Relaxed crystal structures

CeZr2N4 (R-3m), relaxed in r2SCAN:
{"group": "R-3m", "cell": {"a": 3.573, "c": 25.105}, "sites": [["Ce", "3a", 0, 0, 0], ["Zr", "6c", 0, 0, 0.2193], ["N", "6c", 0, 0, 0.1315], ["N", "6c", 0, 0, 0.3817]]}

ZrTaN3 (C2/m), relaxed in r2SCAN:
{"group": "C2/m", "cell": {"a": 5.527, "b": 9.312, "c": 5.507, "beta": 109.64}, "sites": [["Zr", "2b", 0, 0.5, 0], ["Zr", "2c", 0, 0, 0.5], ["Ta", "4h", 0, 0.331, 0.5], ["N", "4i", 0.2932, 0, 0.2768], ["N", "8j", 0.2444, 0.3375, 0.2874]]}

NaHfZrN3 (C2/m), relaxed in r2SCAN:
{"group": "C2/m", "cell": {"a": 5.657, "b": 9.715, "c": 5.651, "beta": 109.51}, "sites": [["Na", "4g", 0, 0.1656, 0], ["Zr", "2b", 0, 0.5, 0], ["Zr", "2c", 0, 0, 0.5], ["Hf", "4h", 0, 0.333, 0.5], ["N", "4i", 0.2841, 0, 0.2694], ["N", "8j", 0.2472, 0.3434, 0.2786]]}

LiZr2N3 (C2/m), relaxed in PBEsol:
{"group": "C2/m", "cell": {"a": 5.562, "b": 9.6, "c": 5.495, "beta": 109.72}, "sites": [["Li", "4g", 0, 0.1617, 0], ["Zr", "2b", 0, 0.5, 0], ["Zr", "2c", 0, 0, 0.5], ["Zr", "4h", 0, 0.3308, 0.5], ["N", "4i", 0.2712, 0, 0.2618], ["N", "8j", 0.2481, 0.3414, 0.2686]]}

NaZr2N3 (Cm), relaxed in r2SCAN:
{"group": "Cm", "cell": {"a": 5.684, "b": 9.84, "c": 5.679, "beta": 109.23}, "sites": [["Na", "4b", 0, 0.1662, 0], ["Zr", "2a", 0.5107, 0, 0.0236], ["Zr", "2a", 0.0091, 0, 0.4993], ["Zr", "4b", 0.0065, 0.334, 0.5099], ["N", "2a", 0.28, 0, 0.2688], ["N", "2a", 0.7139, 0, 0.7288], ["N", "4b", 0.2374, 0.3489, 0.2675], ["N", "4b", 0.7412, 0.3414, 0.7105]]}
